Relaxed surfaces of Ta5Mo2Pd2N6 (R3m)

Miller indices refer to the conventional cell with roughly a = 2.9 Å, c = 70.9 Å. A slab's termination, or an adsorbate's site, needn't be the most stable one. Unless it was free, the lattice is the bulk crystal's, which may come from another functional.

A (0001) slab (2 Mo, 6 N, 2 Pd and 5 Ta atoms), relaxed in RPBE:
15
Lattice="2.9427 0 0 -1.4714 2.5485 0 0 0 36.4978" pbc="T T F"
Pd 0 0 7.437
Mo 0 1.699 9.557
N 0 0 10.964
Ta 0 1.699 12.408
N 0 0 13.874
Ta 0 1.699 15.334
N 0 0 16.794
Ta 0 1.699 18.254
N 0 0 19.714
Ta 0 1.699 21.175
N 0 0 22.635
Ta 0 1.699 24.1
N 0 0 25.544
Mo 0 1.699 26.951
Pd 0 0 29.071

A (0001) slab with H added as an adsorbate (1 H, 6 Mo, 18 N, 6 Pd and 15 Ta atoms), relaxed in RPBE with the first 39 atoms held:
46
Lattice="0 5.0969 0 -4.4141 2.5485 0 0 0 36.4978" pbc="T T F"
Pd 0 0 6.187
Pd -1.471 2.548 6.187
Pd -2.943 5.097 6.187
Mo -2.943 1.699 8.307
Mo 0 1.699 8.307
Mo -1.471 4.247 8.307
N 0 0 9.714
N -1.471 2.548 9.714
N -2.943 5.097 9.714
Ta -2.943 1.699 11.158
Ta 0 1.699 11.158
Ta -1.471 4.247 11.158
N 0 0 12.623
N -1.471 2.548 12.623
N -2.943 5.097 12.623
Ta -2.943 1.699 14.084
Ta 0 1.699 14.084
Ta -1.471 4.247 14.084
N 0 0 15.544
N -1.471 2.548 15.544
N -2.943 5.097 15.544
Ta -2.943 1.699 17.004
Ta 0 1.699 17.004
Ta -1.471 4.247 17.004
N 0 0 18.464
N -1.471 2.548 18.464
N -2.943 5.097 18.464
Ta -2.943 1.699 19.925
Ta 0 1.699 19.925
Ta -1.471 4.247 19.925
N 0 0 21.385
N -1.471 2.548 21.385
N -2.943 5.097 21.385
Ta -2.943 1.699 22.85
Ta 0 1.699 22.85
Ta -1.471 4.247 22.85
N 0 0 24.294
N -1.471 2.548 24.294
N -2.943 5.097 24.294
Mo -2.943 1.699 25.694
Mo 0 1.699 25.694
Mo -1.471 4.247 25.694
Pd -1.423 2.576 27.828
Pd 0 5.041 27.828
Pd -2.991 5.125 27.828
H 0 3.398 28.778

A (0001) slab with H added as an adsorbate (1 H, 6 Mo, 18 N, 6 Pd and 15 Ta atoms), relaxed in RPBE with the first 39 atoms held:
46
Lattice="0 5.0969 0 -4.4141 2.5485 0 0 0 36.4978" pbc="T T F"
Pd 0 0 6.187
Pd -1.471 2.548 6.187
Pd -2.943 5.097 6.187
Mo -2.943 1.699 8.307
Mo 0 1.699 8.307
Mo -1.471 4.247 8.307
N 0 0 9.714
N -1.471 2.548 9.714
N -2.943 5.097 9.714
Ta -2.943 1.699 11.158
Ta 0 1.699 11.158
Ta -1.471 4.247 11.158
N 0 0 12.623
N -1.471 2.548 12.623
N -2.943 5.097 12.623
Ta -2.943 1.699 14.084
Ta 0 1.699 14.084
Ta -1.471 4.247 14.084
N 0 0 15.544
N -1.471 2.548 15.544
N -2.943 5.097 15.544
Ta -2.943 1.699 17.004
Ta 0 1.699 17.004
Ta -1.471 4.247 17.004
N 0 0 18.464
N -1.471 2.548 18.464
N -2.943 5.097 18.464
Ta -2.943 1.699 19.925
Ta 0 1.699 19.925
Ta -1.471 4.247 19.925
N 0 0 21.385
N -1.471 2.548 21.385
N -2.943 5.097 21.385
Ta -2.943 1.699 22.85
Ta 0 1.699 22.85
Ta -1.471 4.247 22.85
N 0 0 24.294
N -1.471 2.548 24.294
N -2.943 5.097 24.294
Mo -2.942 1.699 25.699
Mo 0 1.699 25.691
Mo -1.471 4.247 25.691
Pd -4.383 2.53 27.836
Pd -1.499 2.533 27.841
Pd -2.943 5.128 27.841
H -2.942 1.699 28.719

A (0001) slab with CO added as an adsorbate (1 C, 6 Mo, 18 N, 1 O, 6 Pd and 15 Ta atoms), relaxed in RPBE with the first 39 atoms held:
47
Lattice="0 5.0969 0 -4.4141 2.5485 0 0 0 36.4978" pbc="T T F"
Pd 0 0 6.187
Pd -1.471 2.548 6.187
Pd -2.943 5.097 6.187
Mo -2.943 1.699 8.307
Mo 0 1.699 8.307
Mo -1.471 4.247 8.307
N 0 0 9.714
N -1.471 2.548 9.714
N -2.943 5.097 9.714
Ta -2.943 1.699 11.158
Ta 0 1.699 11.158
Ta -1.471 4.247 11.158
N 0 0 12.623
N -1.471 2.548 12.623
N -2.943 5.097 12.623
Ta -2.943 1.699 14.084
Ta 0 1.699 14.084
Ta -1.471 4.247 14.084
N 0 0 15.544
N -1.471 2.548 15.544
N -2.943 5.097 15.544
Ta -2.943 1.699 17.004
Ta 0 1.699 17.004
Ta -1.471 4.247 17.004
N 0 0 18.464
N -1.471 2.548 18.464
N -2.943 5.097 18.464
Ta -2.943 1.699 19.925
Ta 0 1.699 19.925
Ta -1.471 4.247 19.925
N 0 0 21.385
N -1.471 2.548 21.385
N -2.943 5.097 21.385
Ta -2.943 1.699 22.85
Ta 0 1.699 22.85
Ta -1.471 4.247 22.85
N 0 0 24.294
N -1.471 2.548 24.294
N -2.943 5.097 24.294
Mo -4.384 4.229 25.695
Mo -1.473 4.282 25.695
Mo -2.971 6.78 25.697
Pd -2.945 5.098 27.798
Pd -0.002 5.097 27.798
Pd -1.474 2.55 27.915
C -1.454 2.565 29.848
O -1.456 2.57 31.003

A (0001) slab with CO added as an adsorbate (1 C, 6 Mo, 18 N, 1 O, 6 Pd and 15 Ta atoms), relaxed in RPBE with the first 39 atoms held:
47
Lattice="0 5.0969 0 -4.4141 2.5485 0 0 0 36.4978" pbc="T T F"
Pd 0 0 6.187
Pd -1.471 2.548 6.187
Pd -2.943 5.097 6.187
Mo -2.943 1.699 8.307
Mo 0 1.699 8.307
Mo -1.471 4.247 8.307
N 0 0 9.714
N -1.471 2.548 9.714
N -2.943 5.097 9.714
Ta -2.943 1.699 11.158
Ta 0 1.699 11.158
Ta -1.471 4.247 11.158
N 0 0 12.623
N -1.471 2.548 12.623
N -2.943 5.097 12.623
Ta -2.943 1.699 14.084
Ta 0 1.699 14.084
Ta -1.471 4.247 14.084
N 0 0 15.544
N -1.471 2.548 15.544
N -2.943 5.097 15.544
Ta -2.943 1.699 17.004
Ta 0 1.699 17.004
Ta -1.471 4.247 17.004
N 0 0 18.464
N -1.471 2.548 18.464
N -2.943 5.097 18.464
Ta -2.943 1.699 19.925
Ta 0 1.699 19.925
Ta -1.471 4.247 19.925
N 0 0 21.385
N -1.471 2.548 21.385
N -2.943 5.097 21.385
Ta -2.943 1.699 22.85
Ta 0 1.699 22.85
Ta -1.471 4.247 22.85
N 0 0 24.294
N -1.471 2.548 24.294
N -2.943 5.097 24.294
Mo -2.955 1.706 25.689
Mo -1.471 4.233 25.689
Mo -4.402 4.255 25.689
Pd -0.077 0.044 27.856
Pd -1.471 2.46 27.856
Pd -2.866 5.141 27.856
C -1.471 0.849 29.349
O -1.471 0.849 30.524
